Relaxed structures: Fm-3m Pd(110) on Pnma Pt2Ge3(100)

8 cells of Pd(110) on 4 of Pt2Ge3(100), with [1-1-2] along [021]; the film is strained by +4.0% and −4.6% in the plane and +0.7% along its normal. The learned potential PET-MAD placed the film on the substrate, for up to three pairs of terminations. DFT then relaxed up to 6 Å on each side of the interface, with the rest of the substrate held and the rest of the film rigid, and the same atoms of each slab alone.

The interface (Ge48Pd72Pt32), relaxed in r2SCAN+rVV10:
152
Lattice="6.8681 6.2045 0 -6.8681 6.2045 0 0 0 40.32" pbc="T T F"
Pt 0.86 1.906 6.531
Pt -2.574 8.11 6.531
Pt 0.86 8.11 6.531
Pt 4.294 8.11 6.531
Ge -2.575 4.194 7.185
Ge 0.86 4.194 7.185
Ge 4.294 4.194 7.185
Ge 0.859 10.399 7.185
Ge -0.857 0.984 7.887
Ge -4.291 7.189 7.887
Ge -0.857 7.189 7.887
Ge 2.577 7.189 7.887
Pt -4.292 4.909 8.856
Pt -0.858 4.91 8.856
Pt 2.576 4.91 8.856
Pt -0.858 11.114 8.856
Ge -0.858 2.553 9.832
Ge 2.576 2.553 9.832
Ge -0.858 8.757 9.832
Ge 2.576 8.757 9.832
Ge -6.007 5.805 10.524
Ge -2.573 5.805 10.524
Ge 0.861 5.805 10.524
Ge 4.295 5.805 10.524
Pt 0.858 1.886 11.552
Pt -2.576 8.091 11.552
Pt 0.858 8.091 11.552
Pt 4.293 8.091 11.552
Pt -4.293 4.318 11.772
Pt -0.859 4.318 11.772
Pt 2.576 4.319 11.772
Pt -0.859 10.523 11.772
Ge -4.293 6.586 12.819
Ge -0.859 6.586 12.819
Ge 2.576 6.586 12.819
Ge 6.01 6.586 12.819
Ge -2.576 3.65 13.498
Ge 0.858 3.65 13.498
Ge -2.576 9.854 13.498
Ge 0.858 9.854 13.498
Pt 0.858 1.293 14.452
Pt -2.576 7.497 14.452
Pt 0.858 7.497 14.452
Pt 4.293 7.497 14.452
Ge -2.576 5.219 15.452
Ge 0.858 5.219 15.452
Ge 4.293 5.219 15.452
Ge 0.858 11.424 15.452
Ge -0.859 2.117 16.056
Ge -4.293 8.322 16.056
Ge -0.859 8.322 16.056
Ge 2.576 8.322 16.056
Pt 2.599 4.413 17.022
Pt -0.931 10.594 17.037
Pt -4.219 4.362 17.065
Pt -0.878 4.417 17.085
Ge -4.402 6.695 17.894
Ge 6.049 6.729 17.941
Ge 2.677 6.741 18.084
Ge -1.046 6.764 18.132
Ge 0.812 9.577 18.502
Ge 0.992 3.383 18.625
Ge -2.458 3.526 18.797
Ge -2.659 9.974 18.854
Pt 0.867 1.173 19.667
Pt 0.835 7.444 19.706
Pt -2.986 7.653 19.678
Pt 4.49 7.396 19.758
Pt -4.543 4.844 19.946
Pt -0.672 11.18 19.949
Pt -0.446 4.869 20.027
Pt 2.449 5.119 20.043
Ge -1.059 8.772 20.739
Ge 2.717 8.761 20.803
Ge -2.52 5.673 20.995
Ge -0.637 2.71 21.282
Ge 4.373 5.577 21.711
Ge -4.572 8.002 21.694
Ge 0.9 6.283 21.973
Ge 0.799 10.798 21.971
Pd 1.191 3.94 22.49
Pd 0.201 0.677 22.593
Pd 4.492 7.85 22.588
Pd -3.052 9.614 22.638
Pd -1.279 5.02 22.858
Pd -4.021 5.866 22.852
Pd 1.925 8.348 22.97
Pd -0.573 8.968 23.021
Pd 2.823 5.851 23.844
Pd 5.412 5.206 24.026
Pd 2.016 1.989 24.243
Pd -2.288 7.388 24.241
Pd -0.574 2.795 24.264
Pd -3.155 3.642 24.295
Pd 0.295 6.661 24.33
Pd 1.116 10.626 24.37
Pd 3.737 3.624 25.509
Pd 1.179 4.359 25.538
Pd 4.509 7.42 25.473
Pd 0.234 0.493 25.59
Pd -1.425 5.117 25.645
Pd -4.018 5.943 25.672
Pd 1.995 8.253 25.667
Pd -0.6 9.002 25.677
Pd 2.843 5.913 26.934
Pd 1.987 2.076 26.979
Pd -0.599 2.791 26.981
Pd -3.159 3.581 27.019
Pd 5.406 5.149 26.955
Pd 0.274 6.676 27.023
Pd -2.311 7.479 27.017
Pd 1.12 10.583 27.034
Pd 0.265 0.49 28.382
Pd 3.699 3.593 28.382
Pd 1.123 4.368 28.382
Pd -1.452 5.144 28.382
Pd -4.028 5.919 28.382
Pd 4.557 7.471 28.382
Pd 1.982 8.246 28.382
Pd -0.594 9.022 28.382
Pd 1.983 2.042 29.734
Pd -0.593 2.818 29.734
Pd -3.168 3.594 29.734
Pd 5.417 5.145 29.734
Pd 2.841 5.92 29.734
Pd 0.266 6.696 29.734
Pd -2.31 7.471 29.734
Pd 1.124 10.574 29.734
Pd 0.269 0.49 31.113
Pd 3.704 3.592 31.113
Pd 1.128 4.368 31.113
Pd -1.448 5.143 31.113
Pd -4.023 5.919 31.113
Pd 4.562 7.47 31.113
Pd 1.986 8.246 31.113
Pd -0.589 9.021 31.113
Pd 1.989 2.04 32.526
Pd -0.587 2.816 32.526
Pd -3.162 3.591 32.526
Pd 5.423 5.142 32.526
Pd 2.848 5.918 32.526
Pd 0.272 6.693 32.526
Pd -2.304 7.469 32.526
Pd 1.13 10.571 32.526
Pd 0.274 0.488 33.809
Pd 3.708 3.591 33.809
Pd 1.132 4.366 33.809
Pd -1.443 5.142 33.809
Pd -4.019 5.917 33.809
Pd 4.566 7.468 33.809
Pd 1.991 8.244 33.809
Pd -0.585 9.02 33.809

The strained slab of Fm-3m Pd(110) alone (Pd72), relaxed in r2SCAN+rVV10:
72
Lattice="6.8681 6.2045 0 -6.8681 6.2045 0 0 0 24" pbc="T T F"
Pd 0.278 0.494 6.578
Pd 3.712 3.597 6.578
Pd 1.136 4.372 6.577
Pd -1.44 5.146 6.577
Pd -4.015 5.922 6.577
Pd 4.571 7.474 6.578
Pd 1.995 8.25 6.577
Pd -0.581 9.026 6.577
Pd 1.993 2.047 7.84
Pd -0.583 2.822 7.84
Pd -3.159 3.597 7.841
Pd 5.426 5.149 7.84
Pd 2.851 5.925 7.84
Pd 0.275 6.7 7.838
Pd -2.3 7.476 7.839
Pd 1.134 10.578 7.841
Pd 0.272 0.497 9.258
Pd 3.706 3.6 9.258
Pd 1.13 4.376 9.258
Pd -1.445 5.152 9.257
Pd -4.021 5.927 9.258
Pd 4.565 7.478 9.258
Pd 1.989 8.252 9.258
Pd -0.587 9.028 9.257
Pd 1.986 2.05 10.628
Pd -0.59 2.826 10.628
Pd -3.165 3.601 10.628
Pd 5.42 5.152 10.628
Pd 2.845 5.928 10.629
Pd 0.269 6.704 10.628
Pd -2.307 7.479 10.628
Pd 1.128 10.581 10.628
Pd 0.267 0.5 12.007
Pd 3.701 3.602 12.007
Pd 1.126 4.378 12.007
Pd -1.45 5.153 12.007
Pd -4.025 5.929 12.007
Pd 4.56 7.48 12.007
Pd 1.984 8.256 12.007
Pd -0.591 9.031 12.007
Pd 1.985 2.052 13.36
Pd -0.59 2.827 13.36
Pd -3.166 3.603 13.36
Pd 5.419 5.154 13.36
Pd 2.844 5.93 13.36
Pd 0.268 6.705 13.36
Pd -2.307 7.481 13.36
Pd 1.127 10.583 13.36
Pd 0.272 0.499 14.739
Pd 3.706 3.602 14.739
Pd 1.131 4.377 14.739
Pd -1.445 5.153 14.739
Pd -4.021 5.928 14.739
Pd 4.565 7.479 14.739
Pd 1.989 8.255 14.739
Pd -0.586 9.031 14.739
Pd 1.992 2.05 16.152
Pd -0.584 2.825 16.152
Pd -3.159 3.601 16.152
Pd 5.426 5.152 16.152
Pd 2.85 5.927 16.152
Pd 0.275 6.703 16.152
Pd -2.301 7.478 16.152
Pd 1.133 10.581 16.152
Pd 0.276 0.498 17.435
Pd 3.71 3.6 17.435
Pd 1.135 4.376 17.435
Pd -1.441 5.151 17.435
Pd -4.016 5.927 17.435
Pd 4.569 7.478 17.435
Pd 1.993 8.254 17.435
Pd -0.582 9.029 17.435

The interface (Ge48Pd72Pt32), relaxed in r2SCAN+rVV10:
152
Lattice="6.8681 6.2045 0 -6.8681 6.2045 0 0 0 40.96" pbc="T T F"
Ge -4.287 6.699 6.734
Ge -0.853 6.699 6.734
Ge 2.581 6.699 6.734
Ge 6.015 6.699 6.734
Ge -2.571 3.519 7.393
Ge 0.863 3.519 7.393
Ge -2.571 9.724 7.393
Ge 0.863 9.724 7.393
Pt 0.864 1.177 8.488
Pt -2.57 7.381 8.488
Pt 0.864 7.381 8.488
Pt 4.298 7.381 8.488
Pt -4.287 4.952 8.615
Pt -0.853 4.952 8.615
Pt 2.581 4.952 8.615
Pt -0.853 11.157 8.615
Ge -0.855 2.698 9.677
Ge 2.579 2.698 9.677
Ge -0.855 8.902 9.677
Ge 2.579 8.902 9.677
Ge -6.004 5.645 10.375
Ge -2.57 5.645 10.375
Ge 0.864 5.645 10.375
Ge 4.298 5.645 10.375
Pt 0.858 1.806 11.362
Pt -2.576 8.011 11.362
Pt 0.858 8.011 11.362
Pt 4.292 8.011 11.362
Ge -2.576 4.087 12.345
Ge 0.859 4.088 12.345
Ge 4.293 4.088 12.345
Ge 0.858 10.292 12.345
Ge -0.859 0.985 12.949
Ge -4.293 7.19 12.949
Ge -0.859 7.19 12.949
Ge 2.576 7.19 12.949
Pt -4.293 4.912 13.949
Pt -0.859 4.912 13.949
Pt 2.576 4.912 13.949
Pt -0.859 11.116 13.949
Ge -0.859 2.555 14.904
Ge 2.576 2.555 14.904
Ge -0.859 8.759 14.904
Ge 2.576 8.759 14.904
Ge -6.01 5.823 15.583
Ge -2.576 5.823 15.583
Ge 0.858 5.824 15.583
Ge 4.293 5.824 15.583
Pt 0.858 1.886 16.63
Pt -2.576 8.091 16.63
Pt 0.858 8.091 16.63
Pt 4.293 8.091 16.63
Pt -0.822 4.337 16.794
Pt -4.308 4.338 16.907
Pt 2.56 4.308 16.86
Pt -0.813 10.517 16.868
Ge -4.331 6.603 17.921
Ge -0.971 6.585 17.949
Ge 2.57 6.578 17.89
Ge 6.131 6.587 17.925
Ge -2.526 3.608 18.474
Ge -2.592 9.776 18.549
Ge 0.8 3.661 18.623
Ge 0.846 9.832 18.641
Pt 4.355 7.425 19.365
Pt 0.777 7.443 19.479
Pt 0.956 1.363 19.667
Pt -2.769 7.405 19.675
Ge 4.558 5.237 20.389
Pt -1.142 3.356 20.488
Ge 0.923 11.475 20.592
Ge 0.691 5.275 20.706
Ge -2.721 5.209 21.042
Ge 2.682 7.724 21.088
Ge -0.917 8.272 21.12
Ge 2.713 2.627 21.266
Pt 2.766 5.173 21.966
Pt 2.213 9.95 21.981
Pt -0.797 10.554 22.005
Ge -0.065 1.964 22.207
Pd -0.605 4.745 22.758
Pd -5.828 6.067 23.141
Pd -2.522 8.766 23.125
Pd 5.206 6.661 23.207
Pd 0.18 8.213 23.255
Pd 1.671 3.284 23.384
Pd -3.175 5.377 23.387
Pd 2.724 7.504 23.428
Pd -2.361 2.963 24.48
Pd 3.569 5.01 24.611
Pd 1.039 5.821 24.593
Pd -1.473 6.717 24.715
Pd 1.907 9.854 24.681
Pd -0.703 10.531 24.658
Pd 0.05 1.89 24.777
Pd -4.134 7.422 24.78
Pd -0.674 4.342 25.982
Pd 5.263 6.592 26.05
Pd 2.772 7.452 26.045
Pd 0.218 8.217 26.041
Pd -2.392 8.995 26.046
Pd 1.86 3.518 26.081
Pd -3.231 5.129 26.091
Pd -5.849 5.848 26.07
Pd -2.378 2.79 27.38
Pd 3.595 5.09 27.425
Pd 1.035 5.867 27.401
Pd -1.52 6.665 27.45
Pd 1.906 9.746 27.442
Pd -0.682 10.517 27.445
Pd 0.159 1.977 27.455
Pd -4.113 7.428 27.465
Pd 1.895 3.546 28.825
Pd -0.68 4.322 28.825
Pd -3.256 5.098 28.825
Pd -5.832 5.873 28.825
Pd 5.329 6.649 28.825
Pd 2.754 7.424 28.825
Pd 0.178 8.2 28.825
Pd -2.397 8.975 28.825
Pd 0.179 1.996 30.178
Pd -2.397 2.772 30.178
Pd 3.613 5.098 30.178
Pd 1.038 5.874 30.178
Pd -1.538 6.649 30.178
Pd -4.114 7.425 30.178
Pd 1.896 9.752 30.178
Pd -0.68 10.527 30.178
Pd 1.9 3.546 31.556
Pd -0.676 4.321 31.556
Pd -3.251 5.097 31.556
Pd -5.827 5.872 31.556
Pd 5.334 6.648 31.556
Pd 2.758 7.424 31.556
Pd 0.183 8.199 31.556
Pd -2.393 8.975 31.556
Pd 0.185 1.994 32.969
Pd -2.39 2.769 32.969
Pd 3.619 5.096 32.969
Pd 1.044 5.871 32.969
Pd -1.532 6.647 32.969
Pd -4.107 7.423 32.969
Pd 1.902 9.749 32.969
Pd -0.673 10.525 32.969
Pd 1.904 3.544 34.252
Pd -0.672 4.32 34.252
Pd -3.247 5.095 34.252
Pd -5.823 5.871 34.252
Pd 5.338 6.647 34.252
Pd 2.763 7.422 34.252
Pd 0.187 8.198 34.252
Pd -2.389 8.973 34.252
